Relaxed structures: ZnS0.25Se0.375Te0.375/Zn0.3125Cd0.1875Mg0.5Se on CdS(001)

Each layer is strained to the substrate's lattice, and an alloy is one quasirandom cell.

Bulk ZnS0.25Se0.375Te0.375, strained in its (001) plane (4 S, 6 Se, 6 Te and 16 Zn atoms), relaxed in r2SCAN+rVV10:
32
Lattice="8.2915 0 0 0 8.2915 0 0 0 11.1726" pbc="T T T"
Zn 4.126 4.164 0.68
Zn 0.023 4.231 0.813
Zn 4.145 8.291 0.814
Zn 8.279 8.22 0.934
Se 2.131 4.152 2.095
Se 6.164 4.15 2.092
S 2.125 8.287 2.068
S 6.154 8.29 2.083
Zn 2.177 6.297 3.326
Zn 2.222 1.992 3.354
Zn 6.066 1.981 3.403
Zn 6.101 6.308 3.363
Te 0.024 2.025 4.775
S 4.117 2.01 4.77
Te 0.017 6.273 4.784
Se 4.117 6.253 4.795
Zn 4.126 4.065 6.001
Zn 4.013 0.039 6.17
Zn 0.003 4.143 6.25
Zn 0.188 0.011 6.418
Te 2.136 4.154 7.698
Te 6.146 4.154 7.687
S 2.157 8.28 7.697
Te 6.179 8.285 7.672
Zn 2.172 1.913 9.064
Zn 2.103 6.374 9.143
Zn 6.106 2.056 9.214
Zn 6.198 6.242 9.27
Te 0.027 2.035 10.577
Se 4.104 2.034 10.589
Se 0.026 6.267 10.583
Se 4.118 6.272 10.578

Bulk Zn0.3125Cd0.1875Mg0.5Se, strained in its (001) plane (3 Cd, 8 Mg, 16 Se and 5 Zn atoms), relaxed in r2SCAN+rVV10:
32
Lattice="8.2915 0 0 0 8.2915 0 0 0 11.7927" pbc="T T T"
Mg 4.101 4.151 0.711
Zn 0.032 8.273 0.732
Mg 4.106 8.29 0.708
Mg 0.029 4.147 0.76
Se 6.277 0.051 2.104
Se 6.201 4.096 2.181
Se 2.014 8.273 2.197
Se 2.081 4.125 2.278
Mg 2.066 2.021 3.735
Mg 6.23 2.05 3.731
Mg 2.067 6.223 3.721
Cd 6.253 6.248 3.709
Se 4.137 2.003 5.224
Se 4.103 6.272 5.236
Se 0.015 2.088 5.272
Se 0.062 6.232 5.295
Zn 0.034 0.017 6.633
Zn 0.028 4.168 6.642
Zn 4.113 8.274 6.637
Mg 4.095 4.145 6.654
Se 6.223 8.29 7.915
Se 6.278 4.148 7.982
Se 1.991 4.22 8.133
Se 2.069 8.245 8.057
Mg 2.04 2.068 9.527
Zn 2.042 6.258 9.536
Cd 6.262 2.047 9.558
Cd 6.252 6.246 9.563
Se 4.085 2.075 11.036
Se 4.03 6.222 10.995
Se 0.068 2.008 11.138
Se 0.114 6.276 11.087

A superlattice of the two layers (4 Cd, 14 Mg, 7 S, 33 Se, 8 Te and 30 Zn atoms), relaxed in r2SCAN:
96
Lattice="8.2915 0 0 0 8.2915 0 0 0 34.4666" pbc="T T T"
Zn 4.172 4.118 0.665
Zn 4.162 0.02 0.772
Zn 8.274 4.114 0.801
Zn 8.277 0.035 0.876
S 2.127 0.033 2.021
Se 2.131 4.116 2.042
S 6.165 0.025 2.057
Se 6.166 4.126 2.112
Zn 2.169 6.297 3.252
Zn 6.12 6.32 3.338
Zn 2.226 1.998 3.354
Zn 6.059 1.976 3.416
Se 4.109 6.26 4.748
Te 0.026 2.029 4.778
S 4.112 2.012 4.781
Te 0.033 6.28 4.758
Zn 4.121 4.081 5.999
Zn 4.007 0.031 6.169
Zn 8.286 4.159 6.242
Zn 0.19 0.01 6.411
Te 2.129 4.155 7.699
Te 6.141 4.158 7.691
S 2.154 8.278 7.701
Te 6.175 8.281 7.674
Zn 2.167 1.911 9.078
Zn 6.087 2.053 9.223
Zn 2.102 6.371 9.151
Zn 6.194 6.243 9.281
Te 0.019 2.028 10.592
Se 4.091 2.025 10.619
Se 0.029 6.272 10.593
Se 4.111 6.268 10.597
Zn 4.11 4.163 11.886
Zn 0.032 4.234 11.989
Zn 4.126 8.275 12.026
Zn 8.279 8.213 12.133
Se 2.117 4.166 13.32
Se 6.172 4.157 13.256
S 2.116 8.271 13.305
S 6.152 8.273 13.285
Zn 2.209 1.99 14.579
Zn 6.082 1.997 14.561
Zn 2.164 6.3 14.611
Zn 6.109 6.283 14.568
S 4.148 2.047 15.937
Te 8.289 2.036 15.999
Se 4.151 6.236 16.04
Te 8.273 6.263 16.059
Mg 4.152 0.088 17.443
Mg 4.143 4.049 17.402
Zn 0.004 0.028 17.651
Mg 0 4.125 17.751
Se 2.072 0.027 18.992
Se 6.231 0.085 18.987
Se 6.128 4.049 19.056
Se 2.163 4.122 19.067
Mg 2.088 6.245 20.493
Cd 6.205 6.24 20.538
Mg 2.081 2.047 20.563
Mg 6.221 2.042 20.637
Se 4.119 2.01 22.095
Se 0.037 2.074 22.11
Se 0.069 6.213 22.074
Se 4.072 6.27 22.081
Zn 0.038 4.167 23.471
Mg 4.099 4.153 23.507
Zn 0.038 8.27 23.458
Zn 4.107 8.271 23.484
Se 6.288 4.148 24.818
Se 6.227 8.283 24.751
Se 2.063 8.231 24.903
Se 1.993 4.208 24.98
Mg 2.047 2.049 26.373
Cd 6.259 2.044 26.403
Zn 2.044 6.247 26.386
Cd 6.249 6.242 26.41
Se 4.084 2.08 27.895
Se 4.03 6.217 27.851
Se 0.117 6.281 27.931
Se 0.075 2.009 27.98
Mg 0.047 4.154 29.381
Mg 4.104 4.157 29.375
Zn 0.045 8.277 29.379
Mg 4.104 8.285 29.352
Se 6.279 0.036 30.727
Se 6.225 4.105 30.803
Se 2.072 4.153 30.932
Se 2.02 8.285 30.861
Mg 6.256 2.047 32.32
Mg 2.049 2.052 32.385
Mg 2.039 6.24 32.402
Cd 6.261 6.245 32.354
Se 4.174 2.034 33.803
Se 8.274 2.05 33.9
Se 4.117 6.247 33.882
Se 0.035 6.242 33.995
